Relaxed structures from a DFT study of an adatom of Ti on free-standing monolayer 1T-PtSe2

They can include metastable forms and reference structures, such as a clean host or a free molecule. Learned potentials proposed many of the starting structures, and made any amorphous part.

A slab (Pt25Se50Ti, charge +2), relaxed in r2SCAN+rVV10:
76
Lattice="18.4222 0 0 -9.2111 15.9541 0 0 0 19" pbc="T T F"
Se 5.495 13.555 7.718
Se 5.511 7.379 7.816
Se 9.21 7.418 7.816
Se 3.634 10.589 7.83
Se 7.368 10.643 7.815
Se 5.519 1.042 7.949
Se 7.389 4.2 7.895
Se 1.821 7.422 7.883
Se 12.921 7.462 7.923
Se -0.011 10.65 7.921
Se -3.677 10.67 7.929
Se 11.061 10.675 7.872
Se -1.836 13.841 7.944
Se 1.842 13.848 7.935
Se 9.265 1.051 7.971
Se 3.62 4.189 7.951
Se 11.151 4.188 7.993
Se -1.857 7.476 7.964
Se -5.519 13.85 7.954
Se 9.222 13.909 7.997
Se 1.78 1.032 8.076
Se -0.063 4.222 8.053
Se 14.777 4.295 8.141
Se 13.033 1.081 8.184
Se 16.582 1.111 8.227
Pt 5.519 9.527 9.113
Pt 9.198 9.563 9.142
Pt 5.53 3.182 9.243
Pt 3.681 6.36 9.2
Pt 7.369 6.359 9.165
Pt 11.044 6.404 9.208
Pt -5.539 9.606 9.228
Pt 1.835 9.556 9.212
Pt 3.667 12.692 9.197
Pt 7.35 12.688 9.174
Pt 7.388 0.006 9.273
Pt 1.829 3.19 9.348
Pt 9.236 3.185 9.272
Pt 0.001 6.425 9.283
Pt -3.699 6.471 9.344
Pt -1.845 9.612 9.269
Pt -7.364 12.762 9.26
Pt -3.677 12.781 9.272
Pt 0.006 12.771 9.257
Pt 5.538 15.712 9.292
Pt 1.871 15.947 9.324
Pt -5.511 15.952 9.315
Pt 12.92 3.247 9.479
Pt -9.171 15.918 9.492
Pt -1.854 3.366 9.57
Se 5.541 5.329 10.531
Se 9.201 5.349 10.537
Se 3.712 8.49 10.484
Se 7.361 8.491 10.457
Se 11.01 8.529 10.504
Se 5.522 11.61 10.471
Se 9.202 11.64 10.533
Se 3.711 2.145 10.631
Se 7.376 2.152 10.575
Se 1.861 5.358 10.603
Se 0.006 8.544 10.589
Se -3.71 8.603 10.609
Se -5.536 11.704 10.575
Se -1.834 11.725 10.595
Se 1.841 11.667 10.564
Se 3.699 14.759 10.592
Se -3.659 14.902 10.607
Se 0.012 14.888 10.596
Ti 16.18 1.056 10.74
Se 11.035 2.126 10.683
Se -1.815 5.529 10.722
Se 12.822 5.461 10.662
Se -7.302 14.834 10.677
Se 0.056 2.155 10.948
Se 7.461 14.624 10.886
Se 14.682 2.862 11.282

A slab (Pt25Se50Ti, charge +2), relaxed in r2SCAN+rVV10:
76
Lattice="18.4222 0 0 -9.2111 15.9541 0 0 0 19" pbc="T T F"
Se 0.165 4.357 7.549
Se 5.522 13.634 7.549
Se 5.567 7.423 7.604
Se 1.861 7.463 7.607
Se 3.68 10.613 7.607
Se 1.79 1.038 7.736
Se 5.514 1.046 7.694
Se 9.223 1.052 7.73
Se 3.686 4.223 7.654
Se 7.405 4.232 7.67
Se 9.249 7.427 7.67
Se 12.913 7.443 7.73
Se -1.865 7.454 7.687
Se -3.693 10.649 7.705
Se -0.011 10.644 7.67
Se 7.398 10.652 7.654
Se 11.063 10.658 7.694
Se -5.536 13.834 7.715
Se -1.856 13.83 7.705
Se 1.825 13.845 7.687
Se 9.208 13.886 7.736
Se 16.546 1.084 7.776
Se 11.181 4.182 7.814
Se 12.909 1.099 7.869
Se 14.714 4.227 7.868
Pt 3.71 6.382 8.928
Pt 5.54 9.552 8.928
Pt 3.673 0.004 9.038
Pt 1.867 3.225 8.98
Pt 5.534 3.19 8.991
Pt -1.757 3.334 8.993
Pt 0.033 6.411 8.959
Pt 7.391 6.37 8.979
Pt -5.53 9.586 9.034
Pt -1.843 9.584 9.013
Pt 1.848 9.571 8.964
Pt 9.217 9.568 8.991
Pt 3.677 12.721 8.959
Pt 7.352 12.727 8.98
Pt -3.693 12.769 9.037
Pt -0.009 12.761 9.013
Pt 11.045 12.773 9.038
Pt 5.446 15.81 8.994
Pt -1.854 15.952 9.034
Pt 18.413 0.007 9.127
Pt 9.23 3.177 9.051
Pt -3.683 6.413 9.081
Pt 11.075 6.374 9.051
Pt 1.817 15.939 9.082
Pt 12.925 3.175 9.31
Se 7.356 2.143 10.339
Se 3.683 2.153 10.341
Se 5.535 5.331 10.292
Se -1.782 5.367 10.342
Se 1.881 5.355 10.287
Se 0.018 8.513 10.31
Se 3.712 8.494 10.253
Se 7.363 8.498 10.292
Se 11.034 8.514 10.339
Se 5.515 11.649 10.287
Se -1.84 11.7 10.346
Se 1.849 11.684 10.31
Se 9.189 11.69 10.341
Se 3.673 14.816 10.342
Ti 16.02 1.388 10.403
Se 9.206 5.322 10.354
Se -3.679 8.547 10.367
Se -5.543 11.709 10.359
Se -7.367 14.89 10.391
Se -3.699 14.902 10.359
Se -0.029 14.869 10.367
Se 10.984 2.092 10.466
Se 0.033 2.176 10.515
Se 12.892 5.397 10.466
Se 7.344 14.84 10.516
Se 14.22 2.427 11.451

A slab (Pt25Se50Ti, charge +2, net moment 2 μB), relaxed in r2SCAN+rVV10:
76
Lattice="18.4222 0 0 -9.2111 15.9541 0 0 0 19" pbc="T T F"
Se 0.163 4.348 7.556
Se 5.567 7.424 7.608
Se 1.861 7.464 7.613
Se 3.679 10.613 7.613
Se 5.529 13.641 7.556
Se 1.793 1.036 7.743
Se 5.516 1.045 7.7
Se 9.225 1.053 7.741
Se 3.688 4.223 7.659
Se 7.406 4.233 7.675
Se 9.25 7.427 7.675
Se 12.913 7.441 7.74
Se -1.868 7.451 7.697
Se -3.691 10.647 7.714
Se -0.01 10.644 7.678
Se 7.399 10.652 7.659
Se 11.066 10.657 7.701
Se -5.532 13.831 7.722
Se -1.853 13.829 7.714
Se 1.826 13.849 7.698
Se 9.212 13.885 7.743
Se 16.546 1.085 7.797
Se 11.178 4.184 7.822
Se 12.911 1.098 7.885
Se 14.717 4.226 7.885
Pt 3.71 6.383 8.933
Pt 5.54 9.552 8.933
Pt 3.677 0.002 9.045
Pt 1.871 3.222 8.986
Pt 5.536 3.19 8.996
Pt -1.751 3.34 9.015
Pt 0.032 6.406 8.965
Pt 7.39 6.371 8.983
Pt -5.529 9.585 9.043
Pt -1.842 9.582 9.022
Pt 1.848 9.571 8.972
Pt 9.217 9.567 8.996
Pt 3.681 12.726 8.966
Pt 7.358 12.725 8.987
Pt -7.373 12.771 9.045
Pt -3.69 12.768 9.045
Pt -0.007 12.761 9.022
Pt 5.445 15.803 9.015
Pt -1.853 15.952 9.043
Pt -0.004 0.004 9.136
Pt 9.227 3.179 9.059
Pt -3.686 6.412 9.096
Pt 11.073 6.376 9.059
Pt 1.816 15.942 9.096
Pt 12.92 3.178 9.319
Se 7.354 2.143 10.347
Se 3.686 2.151 10.347
Se 5.534 5.331 10.296
Se 1.883 5.353 10.291
Se 0.021 8.51 10.317
Se 3.712 8.494 10.259
Se 7.363 8.498 10.296
Se 11.034 8.516 10.347
Se 5.518 11.649 10.292
Se 1.853 11.683 10.317
Se 9.193 11.688 10.347
Ti 16.033 1.381 10.412
Se 9.203 5.324 10.361
Se -1.782 5.373 10.359
Se -3.679 8.548 10.378
Se -5.54 11.708 10.367
Se -1.838 11.698 10.355
Se 3.668 14.813 10.36
Se -7.362 14.888 10.398
Se -3.697 14.901 10.366
Se -0.03 14.868 10.378
Se 10.98 2.098 10.478
Se 0.044 2.173 10.529
Se 12.885 5.398 10.478
Se 7.353 14.832 10.529
Se 14.229 2.422 11.444

A slab (Pt25Se50Ti, charge +2), relaxed in r2SCAN+rVV10:
76
Lattice="18.4222 0 0 -9.2111 15.9541 0 0 0 19" pbc="T T F"
Se 9.175 7.44 7.822
Se 7.36 4.223 7.891
Se 11.093 4.197 7.94
Se 14.607 4.349 7.941
Se 1.832 7.43 7.918
Se 5.489 7.406 7.864
Se -1.837 7.464 7.941
Se 12.891 7.471 7.871
Se 3.665 10.631 7.872
Se -3.676 10.657 7.91
Se 0.002 10.651 7.92
Se 7.36 10.672 7.873
Se 11.048 10.654 7.86
Se 5.532 13.712 7.875
Se -1.832 13.834 7.941
Se 1.847 13.849 7.945
Se 5.508 1.042 7.96
Se 9.238 1.052 7.954
Se 3.578 4.189 8.004
Se -5.511 13.841 7.954
Se 9.211 13.891 7.997
Se 1.803 1.018 8.128
Se 12.986 1.059 8.132
Se -0.043 4.209 8.117
Se 16.585 1.134 8.304
Pt 3.668 6.363 9.249
Pt 7.353 6.371 9.186
Pt 11.026 6.399 9.171
Pt 1.845 9.575 9.229
Pt 5.519 9.55 9.171
Pt 9.194 9.566 9.165
Pt 12.883 9.59 9.205
Pt 3.685 12.736 9.236
Pt 7.365 12.72 9.244
Pt 7.38 0.001 9.271
Pt 11.051 0 9.318
Pt 5.52 3.183 9.257
Pt 9.211 3.191 9.251
Pt 0.005 6.43 9.302
Pt -3.718 6.451 9.268
Pt -1.841 9.599 9.251
Pt -7.351 12.741 9.253
Pt -3.669 12.764 9.264
Pt 0.007 12.769 9.261
Pt -5.492 15.932 9.343
Pt 1.826 3.158 9.448
Pt 12.882 3.243 9.384
Pt 5.488 15.835 9.425
Pt -1.922 3.426 9.488
Pt -9.124 15.867 9.53
Se 9.197 5.347 10.525
Se 3.706 8.502 10.526
Se 7.361 8.495 10.498
Se 11.017 8.513 10.49
Se 5.525 11.638 10.543
Se 7.372 2.147 10.575
Se 5.539 5.321 10.56
Se 12.817 5.435 10.588
Se -3.709 8.571 10.573
Se 0.011 8.559 10.585
Se -5.522 11.68 10.566
Se -1.831 11.707 10.586
Se 1.853 11.689 10.571
Se 9.218 11.65 10.555
Se 3.643 14.815 10.647
Se -3.641 14.874 10.618
Se -0.005 14.887 10.602
Se 3.755 2.122 10.674
Se 11.019 2.139 10.654
Se 1.843 5.356 10.655
Se -1.858 5.531 10.688
Se -7.264 14.768 10.695
Ti 16.499 1.249 10.79
Se 7.342 14.723 10.902
Se 0.43 1.837 11.178
Se 14.667 2.774 11.156

A slab (Pt25Se50Ti), relaxed in r2SCAN+rVV10:
76
Lattice="18.4222 0 0 -9.2111 15.9541 0 0 0 19" pbc="T T F"
Se 0.206 4.401 7.441
Se 5.504 13.576 7.441
Se 1.838 1.071 7.594
Se 5.532 1.064 7.621
Se 16.565 1.074 7.576
Se 3.684 4.247 7.614
Se 7.382 4.256 7.619
Se 5.543 7.436 7.592
Se 9.217 7.434 7.62
Se 1.848 7.485 7.611
Se -3.69 10.635 7.635
Se 0 10.637 7.645
Se 3.654 10.612 7.611
Se 7.376 10.641 7.614
Se 11.056 10.632 7.621
Se -5.526 13.828 7.607
Se -1.843 13.833 7.635
Se 9.203 13.828 7.593
Se 9.229 1.063 7.685
Se -1.867 7.434 7.658
Se 12.906 7.432 7.686
Se 1.841 13.856 7.657
Se 12.909 1.153 7.827
Se 11.152 4.198 7.765
Se 14.668 4.2 7.827
Pt 3.679 0.005 8.929
Pt -1.773 3.236 8.869
Pt 1.862 3.221 8.903
Pt 5.523 3.194 8.94
Pt 0.017 6.401 8.934
Pt 3.692 6.388 8.915
Pt 7.371 6.381 8.946
Pt 5.525 9.564 8.915
Pt 9.207 9.575 8.941
Pt 3.677 12.741 8.933
Pt 7.353 12.732 8.903
Pt -3.69 12.768 8.95
Pt 11.047 12.767 8.929
Pt 5.523 15.874 8.869
Pt -9.204 15.951 8.916
Pt 7.362 0.001 8.969
Pt 11.049 0.004 9.035
Pt 9.207 3.186 9.002
Pt 11.056 6.389 9.002
Pt 14.733 6.385 9.036
Pt -5.53 9.579 8.969
Pt -1.848 9.576 8.965
Pt 1.839 9.575 8.968
Pt -0.005 12.768 8.964
Pt 12.868 3.208 9.276
Se 1.856 5.331 10.24
Se 3.699 8.501 10.25
Se 5.523 11.683 10.24
Se -7.375 14.895 10.244
Ti 15.71 1.567 10.34
Se -0.012 2.098 10.306
Se 3.677 2.125 10.267
Se 7.343 2.135 10.286
Se -1.787 5.289 10.263
Se 5.523 5.322 10.261
Se 9.192 5.33 10.307
Se -3.683 8.539 10.31
Se -0.015 8.512 10.304
Se 7.364 8.511 10.261
Se 11.035 8.528 10.287
Se -5.541 11.716 10.27
Se -1.851 11.706 10.28
Se 1.833 11.713 10.304
Se 9.21 11.708 10.266
Se -3.705 14.896 10.27
Se -0.025 14.875 10.309
Se 3.738 14.859 10.262
Se 7.388 14.916 10.305
Se 10.942 2.098 10.428
Se 12.866 5.43 10.429
Se 14.014 2.546 11.559

A slab (Pt25Se50Ti), relaxed in r2SCAN+rVV10:
76
Lattice="18.4222 0 0 -9.2111 15.9541 0 0 0 19" pbc="T T F"
Se 5.525 13.536 7.795
Se 14.491 4.441 7.888
Se 9.141 7.442 7.882
Se 12.87 7.507 7.929
Se 7.342 10.641 7.922
Se 11.037 10.648 7.911
Se 5.526 1.05 8.043
Se 9.257 1.059 8.029
Se 7.349 4.225 7.976
Se 11.059 4.216 7.986
Se 1.833 7.414 8.009
Se 5.47 7.388 7.957
Se -1.838 7.463 8.011
Se 0.013 10.643 7.991
Se 3.643 10.602 7.952
Se -3.676 10.664 7.968
Se -1.815 13.841 7.998
Se -5.502 13.85 8.007
Se 1.87 13.852 8.007
Se 9.205 13.863 8.003
Se 3.585 4.188 8.1
Se 1.838 1.035 8.169
Se 13.032 1.09 8.2
Se 16.614 1.136 8.244
Se -0.047 4.174 8.207
Pt 11.012 6.42 9.221
Pt 5.508 9.54 9.244
Pt 9.185 9.569 9.226
Pt 7.403 0 9.341
Pt 9.211 3.194 9.325
Pt 7.342 6.369 9.269
Pt -3.73 6.473 9.323
Pt -5.548 9.612 9.266
Pt -1.842 9.602 9.312
Pt 1.835 9.56 9.317
Pt -7.353 12.749 9.292
Pt 3.694 12.727 9.29
Pt 7.367 12.693 9.26
Pt -3.66 12.771 9.317
Pt 0.024 12.773 9.319
Pt 11.097 0.008 9.372
Pt 5.525 3.176 9.352
Pt 12.863 3.276 9.426
Pt -0.013 6.41 9.378
Pt 3.656 6.352 9.353
Pt 5.58 15.822 9.396
Pt -5.484 15.933 9.406
Pt 1.822 3.141 9.537
Pt 16.417 3.429 9.48
Pt -9.122 15.86 9.514
Se 9.202 5.353 10.589
Se 12.803 5.467 10.625
Se 3.695 8.502 10.617
Se 7.361 8.501 10.569
Se 11.02 8.529 10.551
Se -3.714 8.598 10.642
Se 5.533 11.643 10.583
Se -5.517 11.706 10.626
Se -1.825 11.716 10.64
Se 1.851 11.693 10.648
Se 9.231 11.659 10.604
Ti 16.399 1.337 10.712
Se 7.381 2.132 10.664
Se 11.029 2.139 10.711
Se 1.816 5.343 10.744
Se 5.535 5.313 10.656
Se -1.901 5.51 10.722
Se -0.017 8.546 10.665
Se -7.276 14.778 10.73
Se 3.729 14.822 10.651
Se -3.625 14.87 10.681
Se 0.029 14.888 10.656
Se 3.755 2.103 10.758
Se 7.405 14.745 10.849
Se 0.438 1.761 11.192
Se 14.606 2.905 11.205

A slab (Pt25Se50Ti), relaxed in r2SCAN+rVV10:
76
Lattice="18.4222 0 0 -9.2111 15.9541 0 0 0 19" pbc="T T F"
Se 5.521 13.439 7.743
Se 16.68 0.782 7.814
Se 9.254 13.743 7.942
Se 7.324 4.219 8.039
Se 11.029 4.223 8.043
Se 5.471 7.373 8.035
Se 9.176 7.398 7.97
Se 3.657 10.58 8.008
Se 7.374 10.561 7.953
Se 11.084 10.565 7.977
Se -5.492 13.819 8.03
Se 1.859 13.836 8.027
Se 1.843 1.076 8.123
Se 5.513 1.054 8.069
Se 9.218 1.058 8.057
Se 12.967 1.131 8.125
Se 14.592 4.306 8.077
Se 1.818 7.428 8.145
Se 12.955 7.411 8.084
Se -3.644 10.625 8.077
Se 0.008 10.635 8.109
Se -1.824 13.831 8.055
Se 3.549 4.215 8.168
Se -1.795 7.466 8.224
Se -0.138 4.32 8.37
Pt 7.384 12.664 9.232
Pt 5.573 15.787 9.178
Pt 7.347 6.351 9.344
Pt 11.033 6.386 9.335
Pt 5.526 9.528 9.306
Pt 9.213 9.526 9.294
Pt 3.704 12.724 9.302
Pt 11.085 12.7 9.307
Pt 7.379 -0.001 9.382
Pt 11.088 0.009 9.365
Pt 5.488 3.172 9.399
Pt 9.184 3.179 9.376
Pt 3.662 6.357 9.449
Pt -5.509 9.557 9.37
Pt 1.861 9.591 9.422
Pt -3.664 12.764 9.38
Pt 0.025 12.786 9.385
Pt 9.276 15.798 9.354
Pt -5.515 15.93 9.4
Pt 12.828 3.247 9.489
Pt -3.66 6.408 9.523
Pt -1.823 9.617 9.476
Pt 1.762 3.157 9.572
Pt 0.039 6.494 9.614
Pt -2.145 3.868 9.742
Ti 16.393 1.541 10.102
Se 7.375 8.488 10.638
Se 9.231 11.65 10.62
Se 5.555 11.661 10.595
Se 3.788 14.883 10.579
Se 7.35 2.126 10.704
Se 11.005 2.111 10.735
Se 5.535 5.297 10.726
Se 9.199 5.328 10.666
Se 3.72 8.519 10.712
Se 11.04 8.503 10.661
Se -5.515 11.678 10.681
Se 1.877 11.746 10.716
Se -1.823 11.763 10.743
Se -7.327 14.773 10.692
Se 7.363 14.773 10.65
Se -3.668 14.879 10.71
Se 0.032 14.909 10.692
Se 3.696 2.087 10.76
Se 12.809 5.408 10.769
Se -3.701 8.576 10.789
Se 1.863 5.321 10.877
Se 0.039 8.653 10.861
Se 0.278 1.726 11.061
Se -1.739 5.758 11.203
Se 14.551 2.8 11.257

A slab (Pt25Se50Ti, charge +1, net moment 1 μB), relaxed in r2SCAN+rVV10:
76
Lattice="18.4222 0 0 -9.2111 15.9541 0 0 0 19" pbc="T T F"
Se 5.505 13.531 7.709
Se 5.509 7.37 7.848
Se 9.204 7.409 7.843
Se 3.64 10.579 7.844
Se 7.369 10.618 7.825
Se 7.384 4.201 7.927
Se 1.824 7.417 7.913
Se 12.916 7.461 7.948
Se -0.008 10.649 7.939
Se -3.676 10.668 7.948
Se 11.06 10.659 7.885
Se 1.848 13.853 7.948
Se 5.521 1.048 7.968
Se 9.261 1.059 7.989
Se 3.62 4.192 7.98
Se 11.134 4.195 8.011
Se -1.855 7.475 8.004
Se -5.518 13.849 7.971
Se -1.834 13.844 7.958
Se 9.229 13.879 7.981
Se 1.793 1.033 8.084
Se -0.075 4.234 8.098
Se 13.026 1.092 8.194
Se 14.767 4.314 8.166
Se 16.582 1.099 8.252
Pt 5.519 9.523 9.136
Pt 3.677 6.356 9.235
Pt 7.367 6.356 9.199
Pt 11.043 6.403 9.236
Pt -5.537 9.606 9.247
Pt 1.838 9.558 9.231
Pt 9.2 9.555 9.163
Pt 3.674 12.694 9.203
Pt 7.359 12.674 9.165
Pt 7.388 0.006 9.29
Pt 5.525 3.18 9.272
Pt 9.231 3.184 9.3
Pt 0.002 6.434 9.325
Pt -1.842 9.616 9.294
Pt -7.363 12.759 9.269
Pt -3.675 12.782 9.287
Pt 0.011 12.774 9.27
Pt 5.521 15.706 9.287
Pt -5.511 15.95 9.331
Pt 1.873 15.951 9.338
Pt 1.819 3.185 9.366
Pt -3.697 6.475 9.38
Pt 12.919 3.254 9.501
Pt -9.155 15.889 9.476
Pt -1.863 3.406 9.62
Se 3.709 8.494 10.51
Se 7.362 8.492 10.484
Se 11.016 8.533 10.53
Se 5.526 11.614 10.478
Se 9.205 11.641 10.539
Se 3.703 2.137 10.649
Se 7.371 2.144 10.602
Se 5.537 5.324 10.564
Se 9.202 5.347 10.566
Se 1.855 5.351 10.633
Se -3.711 8.62 10.638
Se 0.013 8.563 10.619
Se -5.529 11.702 10.591
Se -1.83 11.733 10.611
Se 1.847 11.673 10.575
Se 3.689 14.755 10.612
Se -3.655 14.9 10.623
Se 0.012 14.887 10.611
Ti 16.181 1.076 10.711
Se 11.035 2.124 10.7
Se 12.821 5.466 10.688
Se -7.279 14.816 10.706
Se -1.816 5.589 10.796
Se 7.455 14.628 10.842
Se 0.069 2.105 10.963
Se 14.67 2.884 11.291

A slab (Pt25Se50Ti, charge +1, net moment 1 μB), relaxed in r2SCAN+rVV10:
76
Lattice="18.4222 0 0 -9.2111 15.9541 0 0 0 19" pbc="T T F"
Se 14.493 4.435 7.791
Se 9.153 7.464 7.825
Se 9.24 1.053 7.932
Se 7.352 4.245 7.878
Se 11.064 4.225 7.89
Se 5.475 7.419 7.895
Se -1.835 7.453 7.945
Se 12.876 7.507 7.862
Se 0.008 10.638 7.931
Se 3.663 10.627 7.907
Se -3.676 10.654 7.918
Se 7.349 10.677 7.904
Se 11.039 10.657 7.87
Se 5.532 13.722 7.901
Se -1.823 13.826 7.937
Se 1.857 13.836 7.946
Se 5.52 1.044 7.961
Se 3.585 4.196 8.018
Se 1.826 7.415 7.95
Se -5.504 13.841 7.958
Se 9.202 13.89 7.999
Se 1.837 1.023 8.132
Se 12.98 1.059 8.079
Se 16.588 1.108 8.231
Se -0.04 4.16 8.152
Pt 11.017 6.413 9.148
Pt 9.21 3.198 9.221
Pt 7.347 6.38 9.195
Pt 14.69 6.458 9.246
Pt -5.544 9.602 9.215
Pt 5.515 9.556 9.209
Pt 9.191 9.576 9.187
Pt 11.061 0.001 9.293
Pt 5.536 3.183 9.258
Pt 12.853 3.255 9.296
Pt -0.012 6.396 9.315
Pt 3.663 6.36 9.28
Pt -1.842 9.588 9.254
Pt 1.839 9.563 9.254
Pt -7.35 12.749 9.257
Pt 3.685 12.74 9.258
Pt 7.368 12.736 9.272
Pt -3.661 12.762 9.266
Pt 0.013 12.763 9.262
Pt -1.817 15.953 9.262
Pt 16.414 3.389 9.382
Pt -5.473 15.93 9.35
Pt 5.506 15.87 9.408
Pt 1.851 3.145 9.48
Pt -9.107 15.88 9.517
Se 9.201 5.345 10.506
Se 12.809 5.423 10.534
Se 7.364 8.498 10.523
Se 11.02 8.514 10.494
Se 7.389 2.142 10.566
Se 11.016 2.142 10.612
Se 5.545 5.314 10.572
Se -1.912 5.468 10.638
Se -0.005 8.534 10.593
Se 3.697 8.5 10.56
Se -3.711 8.571 10.58
Se -5.516 11.698 10.579
Se -1.827 11.702 10.587
Se 1.848 11.687 10.585
Se 5.527 11.654 10.573
Se 9.227 11.665 10.572
Se 3.654 14.838 10.636
Se -3.618 14.869 10.621
Se 0.008 14.888 10.591
Ti 16.594 1.39 10.721
Se 3.796 2.112 10.687
Se 1.834 5.345 10.679
Se -7.255 14.774 10.694
Se 7.344 14.787 10.858
Se 14.591 2.699 11.07
Se 0.559 1.782 11.209

A slab (Pt25Se50Ti, charge +1, net moment 3 μB), relaxed in r2SCAN+rVV10:
76
Lattice="18.4222 0 0 -9.2111 15.9541 0 0 0 19" pbc="T T F"
Se 9.169 7.434 7.825
Se 7.362 4.222 7.902
Se 11.08 4.203 7.938
Se 1.836 7.426 7.924
Se 5.489 7.403 7.873
Se -1.837 7.462 7.95
Se 12.887 7.468 7.873
Se 3.669 10.629 7.877
Se 7.356 10.648 7.861
Se 11.044 10.648 7.856
Se -3.676 10.659 7.908
Se 0.004 10.651 7.92
Se 5.531 13.724 7.89
Se -1.831 13.837 7.942
Se 5.513 1.046 7.965
Se 9.244 1.055 7.966
Se 3.592 4.196 8.002
Se 14.615 4.346 7.967
Se -5.514 13.843 7.955
Se 1.852 13.854 7.955
Se 9.213 13.885 7.99
Se 1.809 1.028 8.122
Se -0.045 4.202 8.137
Se 13 1.06 8.162
Se 16.582 1.138 8.34
Pt 7.352 6.368 9.195
Pt 11.024 6.402 9.174
Pt 5.519 9.548 9.178
Pt -5.54 9.593 9.203
Pt 1.846 9.574 9.231
Pt 9.196 9.56 9.164
Pt -7.354 12.741 9.25
Pt 3.686 12.735 9.243
Pt 7.368 12.718 9.231
Pt 7.382 0 9.277
Pt 11.059 0.001 9.333
Pt 5.521 3.181 9.266
Pt 9.211 3.19 9.264
Pt 0.004 6.428 9.311
Pt 3.667 6.361 9.259
Pt -3.719 6.457 9.278
Pt -1.84 9.601 9.25
Pt -3.671 12.766 9.262
Pt 0.009 12.77 9.263
Pt -5.498 15.933 9.342
Pt 1.832 3.158 9.44
Pt 12.886 3.247 9.395
Pt -1.929 3.437 9.526
Pt 5.494 15.832 9.458
Pt -9.124 15.864 9.509
Se 9.199 5.348 10.531
Se 3.701 8.504 10.534
Se 7.363 8.495 10.502
Se 11.022 8.518 10.493
Se 5.53 11.638 10.54
Se 9.217 11.648 10.543
Se 7.37 2.141 10.587
Se 5.536 5.319 10.569
Se 12.814 5.441 10.591
Se -3.71 8.583 10.575
Se 0.01 8.566 10.588
Se -5.522 11.681 10.563
Se -1.832 11.71 10.584
Se 1.851 11.686 10.573
Se -3.642 14.873 10.618
Se -0.006 14.884 10.608
Se 3.753 2.116 10.676
Se 11.021 2.142 10.663
Se 1.842 5.353 10.659
Se -1.86 5.551 10.703
Se -7.255 14.762 10.705
Se 3.64 14.803 10.667
Ti 16.474 1.227 10.862
Se 7.385 14.693 10.899
Se 0.405 1.849 11.161
Se 14.646 2.813 11.175

A slab (Pt25Se50Ti, charge +1, net moment 1 μB), relaxed in r2SCAN+rVV10:
76
Lattice="18.4222 0 0 -9.2111 15.9541 0 0 0 19" pbc="T T F"
Se 0.199 4.396 7.49
Se 5.507 13.591 7.5
Se 3.684 4.237 7.635
Se 7.391 4.243 7.645
Se 5.555 7.43 7.601
Se 9.233 7.432 7.646
Se 1.856 7.476 7.613
Se 3.669 10.613 7.615
Se 7.386 10.645 7.637
Se 1.808 1.056 7.668
Se 5.518 1.054 7.66
Se 9.223 1.054 7.705
Se 16.557 1.074 7.659
Se -1.862 7.445 7.67
Se 12.911 7.438 7.705
Se -3.693 10.643 7.672
Se -0.005 10.64 7.661
Se 11.059 10.646 7.661
Se -5.536 13.832 7.666
Se -1.853 13.831 7.672
Se 1.833 13.845 7.672
Se 9.201 13.858 7.669
Se 12.906 1.127 7.843
Se 11.169 4.187 7.787
Se 14.69 4.209 7.844
Pt 1.861 3.228 8.942
Pt -1.765 3.273 8.915
Pt 0.029 6.411 8.949
Pt 3.702 6.386 8.925
Pt 5.533 9.557 8.927
Pt 7.348 12.728 8.946
Pt 5.488 15.85 8.919
Pt 3.67 0.006 8.987
Pt 7.357 -0.001 9.002
Pt 18.412 0.005 9.023
Pt 5.527 3.191 8.968
Pt 9.219 3.179 9.023
Pt 7.382 6.374 8.963
Pt 11.068 6.379 9.023
Pt -5.53 9.582 9.003
Pt -1.846 9.581 8.989
Pt 1.843 9.574 8.97
Pt 9.213 9.571 8.969
Pt 3.675 12.727 8.952
Pt -3.695 12.769 8.996
Pt -0.009 12.764 8.99
Pt 11.042 12.771 8.988
Pt -3.681 6.397 9.051
Pt 1.827 15.945 9.053
Pt 12.898 3.189 9.296
Se 3.676 2.141 10.305
Se 7.35 2.138 10.312
Se -1.782 5.316 10.291
Se 1.869 5.346 10.267
Se 5.53 5.326 10.278
Se 9.202 5.323 10.327
Se -3.68 8.539 10.336
Se 0 8.513 10.311
Se 3.705 8.497 10.255
Se 7.365 8.502 10.279
Se 11.036 8.518 10.312
Se -5.544 11.712 10.317
Se -1.848 11.703 10.315
Se 1.839 11.701 10.312
Se 5.517 11.663 10.272
Se 9.196 11.699 10.307
Se 3.711 14.845 10.297
Se -7.377 14.895 10.323
Se -3.705 14.9 10.317
Se -0.027 14.873 10.337
Ti 15.852 1.492 10.372
Se 0 2.139 10.404
Se 10.962 2.088 10.443
Se 12.886 5.415 10.441
Se 7.353 14.885 10.403
Se 14.1 2.499 11.51
